Relaxed structures: Pm-3m TmIn3(100) on Im-3m Ta(100)

1 cell of TmIn3(100) on 2 of Ta(100), with [001] along [01-1]; the film is strained by +2.3% and +2.3% in the plane and −2.0% along its normal. The learned potential PET-MAD placed the film on the substrate, for up to three pairs of terminations. DFT then relaxed up to 6 Å on each side of the interface, with the rest of the substrate held and the rest of the film rigid, and the same atoms of each slab alone.

The interface (9 In, 14 Ta and 3 Tm atoms), relaxed in r2SCAN+rVV10:
26
Lattice="3.294 3.294 0 -3.294 3.294 0 0 0 36" pbc="T T F"
Ta -0.006 3.293 6.549
Ta 3.288 3.293 6.549
Ta 1.643 1.644 7.989
Ta 1.643 4.938 7.989
Ta -0.002 3.292 9.656
Ta 3.292 3.292 9.656
Ta -1.647 1.647 11.334
Ta 1.647 1.647 11.334
Ta 0.001 0.003 12.998
Ta 0.001 3.298 13.02
Ta -1.646 1.652 14.632
Ta 1.646 1.652 14.632
Ta -0.001 3.307 16.13
Ta 0 0.002 16.236
In -1.644 1.654 18.07
In 1.642 1.655 18.07
Tm -0.001 0.005 20.349
In -0.001 3.3 20.364
In -1.648 1.653 22.607
In 1.645 1.653 22.607
Tm -0.002 0.006 24.821
In -0.002 3.3 24.821
In -1.652 1.656 27.106
In 1.644 1.657 27.107
Tm -0.005 0.009 29.276
In -0.005 3.302 29.45

The strained slab of Pm-3m TmIn3(100) alone (9 In and 3 Tm atoms), relaxed in r2SCAN+rVV10:
12
Lattice="3.294 3.294 0 -3.294 3.294 0 0 0 25.6" pbc="T T F"
In -1.649 1.653 7.172
In 1.646 1.652 7.172
Tm -0.003 0.006 9.512
In -0.002 3.3 9.457
In -1.649 1.653 11.72
In 1.645 1.653 11.721
Tm -0.002 0.006 13.941
In -0.002 3.3 13.941
In -1.652 1.656 16.226
In 1.643 1.658 16.227
Tm -0.005 0.01 18.396
In -0.005 3.302 18.57

The interface (9 In, 14 Ta and 3 Tm atoms), relaxed in r2SCAN+rVV10:
26
Lattice="3.294 3.294 0 -3.294 3.294 0 0 0 38.4" pbc="T T F"
Ta -0.006 3.293 7.581
Ta 3.288 3.293 7.581
Ta 1.643 1.644 9.021
Ta 1.643 4.938 9.021
Ta -0.002 3.292 10.688
Ta 3.292 3.292 10.688
Ta -1.647 1.647 12.366
Ta 1.647 1.647 12.366
Ta -3.292 3.295 14.022
Ta 0 3.296 14.022
Ta -1.645 1.649 15.634
Ta 1.647 1.65 15.701
Ta -3.29 3.295 17.243
Ta -0.003 3.301 17.243
In -1.644 1.649 19.094
Tm 1.648 1.651 19.502
In 0.002 0.006 21.634
In 0.003 3.301 21.634
In -1.644 1.653 23.871
Tm 1.65 1.653 23.87
In 0.003 0.007 26.12
In 0.003 3.301 26.12
Tm 1.649 1.651 28.35
In -1.645 1.651 28.467
In -3.289 3.296 30.763
In 0.004 3.3 30.769

The strained slab of Pm-3m TmIn3(100) alone (9 In and 3 Tm atoms), relaxed in r2SCAN+rVV10:
12
Lattice="3.294 3.294 0 -3.294 3.294 0 0 0 25.6" pbc="T T F"
In -1.642 1.657 7.192
Tm 1.652 1.657 7.377
In 0.004 0.01 9.458
In 0.005 3.304 9.458
In -1.642 1.657 11.714
Tm 1.652 1.657 11.695
In 0.005 0.01 13.923
In 0.005 3.304 13.923
Tm 1.652 1.653 16.153
In -1.643 1.654 16.269
In -3.287 3.299 18.566
In 0.006 3.303 18.572
